Relaxed structures from a DFT study of Ru(acac)3 adsorbed on β-Si3N4(0001) with 6.0 NH2 and 6.0 NH per nm²

They can include metastable forms and reference structures, such as a clean host or a free molecule. Learned potentials proposed many of the starting structures, and made any amorphous part.

A slab (C15H66N69O6RuSi45, net moment 1 μB), relaxed in r2SCAN+rVV10 with the first 60 atoms held:
202
Lattice="13.1581 0 0 -6.5791 11.3953 0 0 0 33" pbc="T T F"
H 10.907 0.976 5
H 6.859 1.361 5
H 1.971 1.461 5
H 4.328 4.775 5
H 0.28 5.159 5
H 8.55 5.26 5
H -2.251 8.573 5
H 6.859 8.957 5
H 1.971 9.058 5
H 4.546 1.866 5.36
H -0.657 2.727 5.36
H 9.268 3.005 5.359
H -2.033 5.664 5.36
H 5.922 6.525 5.36
H 2.689 6.803 5.359
H 4.546 9.463 5.36
H -0.657 10.323 5.36
H -3.89 10.602 5.359
N 8.772 0 6.197
Si 10.487 0.212 6.197
Si 7.731 1.379 6.197
Si 1.52 2.207 6.197
N -0.203 2.392 6.197
N 4.609 2.426 6.197
N 8.752 2.779 6.197
N 2.193 3.798 6.197
Si 3.908 4.011 6.197
Si 1.152 5.177 6.197
Si 8.099 6.006 6.197
N -1.97 6.225 6.197
N 6.376 6.191 6.197
N 2.173 6.577 6.197
N -4.386 7.597 6.197
Si -2.672 7.809 6.197
Si 7.731 8.975 6.197
Si 1.52 9.804 6.197
N -0.203 9.989 6.197
N 4.609 10.023 6.197
N -4.406 10.375 6.197
N 4.386 0 7.649
N 10.985 1.02 7.649
N 1.97 1.372 7.649
N 6.782 1.406 7.649
Si 5.059 1.591 7.649
Si -1.152 2.42 7.649
Si 9.251 3.586 7.649
N -2.193 3.799 7.649
N 4.406 4.818 7.649
N 0.203 5.205 7.649
N 8.549 5.171 7.649
Si -1.52 5.389 7.649
Si 5.427 6.218 7.649
Si 2.672 7.384 7.649
N 4.386 7.597 7.649
N -2.173 8.617 7.649
N 1.97 8.969 7.649
N 6.782 9.003 7.649
Si 5.059 9.188 7.649
Si -1.152 10.017 7.649
Si -3.908 11.183 7.649
N 8.772 0.001 9.13
Si 10.493 0.201 9.103
Si 7.738 1.391 9.101
Si 1.505 2.207 9.102
N -0.219 2.391 9.096
N 4.616 2.412 9.095
N 8.76 2.792 9.094
N 2.193 3.797 9.13
Si 3.914 3.998 9.101
Si 1.16 5.189 9.102
Si 8.084 6.007 9.101
N -1.961 6.211 9.094
N 6.36 6.191 9.095
N 2.182 6.591 9.095
N -4.387 7.597 9.131
Si -2.665 7.797 9.103
Si 7.738 8.988 9.103
Si 1.506 9.805 9.102
N -0.22 9.988 9.095
N 4.619 10.011 9.096
N -4.399 10.39 9.096
N 10.992 1.001 10.559
N 1.947 1.375 10.559
N 6.795 1.421 10.555
Si 5.075 1.584 10.555
Si -1.164 2.408 10.557
Si 9.246 3.603 10.555
N -2.193 3.797 10.645
N 4.413 4.8 10.555
N 0.219 5.218 10.558
N 8.528 5.174 10.556
Si -1.501 5.383 10.553
Si 5.414 6.208 10.555
Si 2.669 7.404 10.555
N 4.387 7.6 10.647
N -2.17 8.596 10.56
N 1.952 8.976 10.556
N 6.797 9.021 10.56
Si 5.076 9.186 10.558
Si -1.167 10.003 10.555
Si -3.913 11.198 10.559
N -2.195 11.394 10.647
N -0.161 2.428 11.942
N 4.56 2.447 11.936
N 8.756 2.726 11.937
N -2.018 6.241 11.933
N 6.417 6.221 11.937
N 2.182 6.527 11.934
N -0.163 10.019 11.933
N 4.56 10.047 11.943
N -4.398 10.319 11.945
Si 10.473 0.226 12.02
Si 7.726 1.364 12.017
Si 1.534 2.215 12.018
Si 3.898 4.021 12.015
Si 1.15 5.169 12.021
Si 8.111 6.008 12.016
Si -2.677 7.814 12.024
Si 7.728 8.957 12.022
Si 1.53 9.806 12.019
N 8.77 0 12.178
N 2.194 3.8 12.179
N -4.385 7.593 12.182
H 4.147 1.816 12.621
H 9.509 2.683 12.623
H -0.498 3.109 12.621
H -2.417 5.606 12.621
H 2.919 6.505 12.636
H 6.077 6.894 12.623
H 4.133 9.416 12.62
H -3.638 10.268 12.623
H -0.51 10.679 12.626
N 10.916 1.125 13.433
N 6.731 1.302 13.429
N 2.085 1.378 13.431
N 4.347 4.904 13.433
N 0.169 5.12 13.442
N 8.653 5.174 13.43
N -2.225 8.684 13.447
N 6.728 8.89 13.434
N 2.064 8.983 13.44
H 1.759 0.428 13.544
H 11.899 1.322 13.556
H 6.072 2.055 13.571
H 8.337 4.222 13.557
H 5.33 5.097 13.564
H -0.452 5.906 13.582
H 1.711 8.046 13.583
H -1.235 8.849 13.576
H 6.062 9.639 13.565
H 10.5 0.772 14.285
H 7.228 1.076 14.28
H 1.982 1.909 14.285
H 3.926 4.538 14.276
H 0.712 4.967 14.284
H 8.562 5.71 14.282
H -2.607 8.275 14.293
H 7.236 8.691 14.286
H 1.897 9.521 14.284
H 3.909 8.002 14.764
H -1.432 11.17 14.753
H -2.32 5.166 14.858
H -3.127 11.07 15.265
H -1.674 3.632 15.46
H 3.92 6.47 15.6
C -2.095 11.095 15.611
C -2.029 4.621 15.751
C 4.017 7.546 15.751
H 4.608 0.602 16.221
H 5.003 7.773 16.151
O -0.93 6.634 16.286
O 1.733 7.705 16.265
H 10.238 4.485 16.373
O -0.585 9.446 16.357
C -1.002 5.381 16.536
C -1.768 9.897 16.451
C 2.919 8.024 16.647
C -2.759 9.404 17.326
H -3.735 9.866 17.255
Ru 0.123 7.891 17.442
H -0.395 3.616 17.525
C -0.243 4.687 17.489
C 3.231 8.782 17.776
H 4.279 8.99 17.945
C 0.647 5.222 18.426
C -2.565 8.496 18.36
O 0.908 6.461 18.591
O -1.462 7.909 18.649
O 1.058 9.216 18.632
C 2.317 9.364 18.669
H -4.616 8.677 19.022
H 1.123 3.262 19.208
H 2.452 4.442 19.244
H -3.866 7.082 19.273
C -3.696 8.161 19.288
C 1.375 4.307 19.369
H 2.395 11.27 19.612
C 2.814 10.272 19.756
H 3.9 10.339 19.774
H -3.415 8.424 20.31
H 1.137 4.585 20.397
H 2.454 9.91 20.721

A slab (C15H66N69O6RuSi45, net moment 1 μB), relaxed in r2SCAN+rVV10 with the first 60 atoms held:
202
Lattice="13.1581 0 0 -6.5791 11.3953 0 0 0 33" pbc="T T F"
H 10.907 0.976 5
H 6.859 1.361 5
H 1.971 1.461 5
H 4.328 4.775 5
H 0.28 5.159 5
H 8.55 5.26 5
H -2.251 8.573 5
H 6.859 8.957 5
H 1.971 9.058 5
H 4.546 1.866 5.36
H -0.657 2.727 5.36
H 9.268 3.005 5.359
H -2.033 5.664 5.36
H 5.922 6.525 5.36
H 2.689 6.803 5.359
H 4.546 9.463 5.36
H -0.657 10.323 5.36
H -3.89 10.602 5.359
N 8.772 0 6.197
Si 10.487 0.212 6.197
Si 7.731 1.379 6.197
Si 1.52 2.207 6.197
N -0.203 2.392 6.197
N 4.609 2.426 6.197
N 8.752 2.779 6.197
N 2.193 3.798 6.197
Si 3.908 4.011 6.197
Si 1.152 5.177 6.197
Si 8.099 6.006 6.197
N -1.97 6.225 6.197
N 6.376 6.191 6.197
N 2.173 6.577 6.197
N -4.386 7.597 6.197
Si -2.672 7.809 6.197
Si 7.731 8.975 6.197
Si 1.52 9.804 6.197
N -0.203 9.989 6.197
N 4.609 10.023 6.197
N -4.406 10.375 6.197
N 4.386 0 7.649
N 10.985 1.02 7.649
N 1.97 1.372 7.649
N 6.782 1.406 7.649
Si 5.059 1.591 7.649
Si -1.152 2.42 7.649
Si 9.251 3.586 7.649
N -2.193 3.799 7.649
N 4.406 4.818 7.649
N 0.203 5.205 7.649
N 8.549 5.171 7.649
Si -1.52 5.389 7.649
Si 5.427 6.218 7.649
Si 2.672 7.384 7.649
N 4.386 7.597 7.649
N -2.173 8.617 7.649
N 1.97 8.969 7.649
N 6.782 9.003 7.649
Si 5.059 9.188 7.649
Si -1.152 10.017 7.649
Si -3.908 11.183 7.649
Si 10.491 0.202 9.102
Si 7.74 1.386 9.099
Si 1.507 2.209 9.1
N -0.217 2.391 9.098
N 4.61 2.411 9.102
N 8.758 2.792 9.094
N 2.192 3.799 9.128
Si 3.911 4.003 9.104
Si 1.162 5.193 9.098
Si 8.084 6.004 9.102
N -1.962 6.211 9.094
N 6.358 6.185 9.097
N 2.186 6.592 9.097
N 8.772 7.594 9.125
Si -2.667 7.795 9.099
Si 7.737 8.983 9.1
Si 1.509 9.803 9.107
N -0.218 9.986 9.094
N 4.618 10.012 9.098
N -4.402 10.389 9.094
N 2.193 11.394 9.12
N 10.979 1.013 10.549
N 0.219 5.222 10.548
N 6.797 9.006 10.549
N 1.956 1.378 10.562
N 6.795 1.405 10.552
Si 5.077 1.577 10.553
Si -1.165 2.405 10.559
Si 9.248 3.599 10.556
N 4.395 4.808 10.56
N 8.532 5.172 10.555
Si -1.502 5.385 10.553
Si 5.414 6.206 10.559
Si 2.673 7.408 10.56
N -2.177 8.599 10.552
N 1.953 8.975 10.562
Si 5.079 9.19 10.561
Si -1.16 9.996 10.553
Si -3.912 11.191 10.554
N -2.19 3.799 10.652
N 4.392 7.601 10.655
N -2.194 11.386 10.651
N 4.576 2.456 11.932
N 8.743 2.734 11.941
N 6.416 6.199 11.947
N -2.019 6.253 11.931
N 2.188 6.524 11.941
N -0.155 9.993 11.932
N 4.597 10.083 11.932
N -4.407 10.312 11.941
Si 10.48 0.244 12.025
Si 7.737 1.355 12.005
Si 1.527 2.239 12.003
N -0.16 2.414 11.951
Si 3.907 4.024 12.03
Si 1.147 5.17 12.008
Si 8.115 6.001 12.017
Si -2.688 7.82 12.012
Si 7.71 8.948 12.02
Si 1.543 9.802 12.045
N 2.196 11.391 12.146
N 2.198 3.802 12.175
N 8.767 7.59 12.172
H 9.508 2.647 12.615
H -0.51 3.077 12.643
H -2.429 5.62 12.617
H 2.945 6.465 12.621
H 6.081 6.889 12.62
H -3.638 10.222 12.607
H 4.451 9.492 12.742
H -0.55 10.573 12.666
H 4.79 1.955 12.785
H 1.569 0.35 13.295
N 10.86 1.178 13.42
N 6.761 1.328 13.449
N 0.122 5.113 13.387
N 8.69 5.177 13.429
N -2.249 8.716 13.43
N 6.716 8.849 13.419
H 2.959 1.136 13.459
N 1.949 1.289 13.463
N 4.34 4.868 13.471
H -0.52 5.886 13.496
N 1.934 9.048 13.533
H 11.839 1.368 13.587
H 8.403 4.216 13.552
H 5.313 5.103 13.602
H 1.859 8.044 13.599
H -1.263 8.847 13.61
H 6.172 9.646 13.728
H 6.464 2.229 13.803
H 2.698 9.416 14.089
H 7.221 0.816 14.191
H 7.195 8.465 14.223
H 10.515 0.706 14.25
H 3.926 4.459 14.302
H 0.604 4.921 14.252
H 8.599 5.708 14.285
H -2.732 8.408 14.263
H 10.815 3.921 14.911
O 4.55 10.18 15.165
O -0.233 2.332 15.403
O -5.846 11.154 15.498
Ru 1.61 1.58 15.55
O 3.512 0.967 15.687
O 2.366 3.426 15.69
H 2.891 6.051 15.731
C -2.038 3.717 15.943
C -0.571 3.426 15.958
H -0.806 11.316 15.966
H 6.165 1.616 16.212
C 4.894 9.525 16.159
H -3.735 9.785 16.195
H 10.568 2.835 16.27
C 1.711 4.367 16.274
H 2.979 8.563 16.308
C -5.823 10.174 16.333
C 0.333 4.37 16.484
C 5.642 0.76 16.648
H -2.291 4.575 16.564
C 2.534 5.561 16.642
C 6.234 9.393 16.647
C 4.184 1.09 16.773
H -0.093 5.254 16.938
C 3.82 8.806 16.956
C -4.501 9.839 16.973
H 3.417 5.24 17.198
H 1.97 6.283 17.228
H 4.194 7.906 17.446
H 6.4 8.63 17.398
O 1.356 1.705 17.541
H -4.543 8.897 17.518
H 6.096 0.537 17.612
H 3.457 9.483 17.735
H -4.192 10.628 17.662
C 3.68 1.489 18.015
C 2.34 1.742 18.348
H 4.397 1.54 18.824
C 1.968 2.054 19.769
H 1.527 3.053 19.809
H 1.198 1.355 20.103
H 2.82 2.008 20.443

A slab (C15H66N69O6RuSi45, net moment 1 μB), relaxed in r2SCAN+rVV10 with the first 60 atoms held:
202
Lattice="13.1581 0 0 -6.5791 11.3953 0 0 0 33" pbc="T T F"
H 10.907 0.976 5
H 6.859 1.361 5
H 1.971 1.461 5
H 4.328 4.775 5
H 0.28 5.159 5
H 8.55 5.26 5
H -2.251 8.573 5
H 6.859 8.957 5
H 1.971 9.058 5
H 4.546 1.866 5.36
H -0.657 2.727 5.36
H 9.268 3.005 5.359
H -2.033 5.664 5.36
H 5.922 6.525 5.36
H 2.689 6.803 5.359
H 4.546 9.463 5.36
H -0.657 10.323 5.36
H -3.89 10.602 5.359
N 8.772 0 6.197
Si 10.487 0.212 6.197
Si 7.731 1.379 6.197
Si 1.52 2.207 6.197
N -0.203 2.392 6.197
N 4.609 2.426 6.197
N 8.752 2.779 6.197
N 2.193 3.798 6.197
Si 3.908 4.011 6.197
Si 1.152 5.177 6.197
Si 8.099 6.006 6.197
N -1.97 6.225 6.197
N 6.376 6.191 6.197
N 2.173 6.577 6.197
N -4.386 7.597 6.197
Si -2.672 7.809 6.197
Si 7.731 8.975 6.197
Si 1.52 9.804 6.197
N -0.203 9.989 6.197
N 4.609 10.023 6.197
N -4.406 10.375 6.197
N 4.386 0 7.649
N 10.985 1.02 7.649
N 1.97 1.372 7.649
N 6.782 1.406 7.649
Si 5.059 1.591 7.649
Si -1.152 2.42 7.649
Si 9.251 3.586 7.649
N -2.193 3.799 7.649
N 4.406 4.818 7.649
N 0.203 5.205 7.649
N 8.549 5.171 7.649
Si -1.52 5.389 7.649
Si 5.427 6.218 7.649
Si 2.672 7.384 7.649
N 4.386 7.597 7.649
N -2.173 8.617 7.649
N 1.97 8.969 7.649
N 6.782 9.003 7.649
Si 5.059 9.188 7.649
Si -1.152 10.017 7.649
Si -3.908 11.183 7.649
N 8.772 0 9.131
Si 10.493 0.201 9.102
Si 7.738 1.39 9.102
Si 1.505 2.208 9.102
N -0.219 2.391 9.094
N 4.617 2.412 9.094
N 8.76 2.792 9.094
N 2.192 3.798 9.129
Si 3.913 3.998 9.102
Si 1.159 5.189 9.103
Si 8.085 6.008 9.101
N -1.961 6.212 9.095
N 6.36 6.192 9.095
N 2.181 6.592 9.096
N -4.386 7.598 9.132
Si -2.664 7.797 9.102
Si 7.738 8.988 9.102
Si 1.506 9.805 9.102
N -0.219 9.988 9.095
N 4.618 10.01 9.096
N -4.399 10.389 9.096
N 10.99 1.002 10.557
N 1.949 1.376 10.556
N 6.796 1.421 10.558
Si 5.076 1.586 10.556
Si -1.164 2.408 10.555
Si 9.248 3.604 10.553
N -2.192 3.799 10.643
N 4.411 4.801 10.553
N 0.217 5.222 10.558
N 8.533 5.176 10.554
Si -1.502 5.384 10.556
Si 5.414 6.206 10.555
Si 2.667 7.401 10.559
N -2.166 8.596 10.559
N 1.951 8.974 10.559
N 6.795 9.018 10.558
Si 5.074 9.185 10.558
Si -1.164 10.005 10.556
Si -3.912 11.201 10.557
N -2.193 11.394 10.649
N 4.386 7.598 10.651
N -0.161 2.424 11.936
N 4.56 2.449 11.933
N 8.758 2.73 11.935
N -2.019 6.243 11.939
N 6.423 6.22 11.933
N 2.178 6.525 11.943
N -0.159 10.023 11.941
N 4.562 10.05 11.941
N -4.399 10.32 11.939
Si 10.476 0.23 12.022
Si 7.725 1.373 12.022
Si 1.534 2.214 12.018
Si 3.899 4.022 12.017
Si 1.146 5.162 12.022
Si 8.116 6.005 12.017
Si -2.68 7.816 12.019
Si 7.728 8.959 12.016
Si 1.537 9.812 12.019
N 8.771 0.005 12.185
N 2.194 3.8 12.174
N -4.385 7.595 12.186
H 4.152 1.823 12.626
H 9.51 2.693 12.622
H -0.5 3.099 12.621
H -2.43 5.611 12.625
H 2.941 6.467 12.618
H 6.071 6.87 12.634
H 4.139 9.419 12.621
H -3.642 10.276 12.62
H -0.494 10.709 12.616
N 10.917 1.13 13.43
N 6.732 1.322 13.435
N 2.082 1.383 13.427
N 4.348 4.909 13.423
N 0.153 5.09 13.435
N 8.664 5.171 13.431
N -2.231 8.709 13.431
N 6.732 8.91 13.436
N 2.094 8.977 13.427
H 8.326 4.225 13.547
H 1.782 8.023 13.544
H -1.248 8.918 13.543
H 6.081 9.677 13.547
H 1.762 0.434 13.558
H 11.895 1.339 13.568
H 6.088 2.086 13.588
H 5.337 5.068 13.562
H -0.512 5.838 13.576
H 10.475 0.821 14.284
H 7.227 1.106 14.291
H 2.03 1.914 14.287
H 3.925 4.571 14.279
H 0.66 4.881 14.284
H 8.511 5.706 14.276
H -2.626 8.342 14.286
H 7.263 8.759 14.284
H 2.011 9.503 14.285
H 4.735 0.311 14.508
H 4.87 7.671 14.761
H -3.175 10.779 15.238
H 3.295 7.067 15.332
C 4.259 0.023 15.445
C 4.315 7.302 15.626
H -1.584 10.841 16.017
H 6.888 6.987 16.102
O 4.731 2.182 16.244
C 4.966 6.093 16.226
C 3.891 1.229 16.25
H 9.069 4.405 16.288
C 6.362 6.097 16.424
H 4.293 8.101 16.374
O 4.197 5.121 16.5
H 8.976 6.145 16.633
H 2.011 0.389 16.777
C 2.664 1.235 16.945
C 7.132 5.047 16.912
C 8.629 5.161 16.943
O 6.688 3.924 17.35
Ru 4.749 3.595 17.696
C 2.18 2.246 17.768
H 0.203 3.016 17.91
H 0.281 1.246 18.027
H 8.983 4.954 17.954
O 2.825 3.293 18.135
C 0.778 2.174 18.3
O 5.263 2.077 18.883
O 4.801 4.979 19.129
H 0.796 2.277 19.387
C 5.509 2.232 20.126
C 5.108 4.702 20.338
H 6.793 0.555 20.377
H 5.103 0.228 20.718
C 5.895 0.969 20.84
C 5.447 3.438 20.836
H 5.766 6.65 20.892
C 5.083 5.884 21.264
H 4.083 6.321 21.263
H 6.079 1.131 21.899
H 5.684 3.386 21.889
H 5.359 5.618 22.282
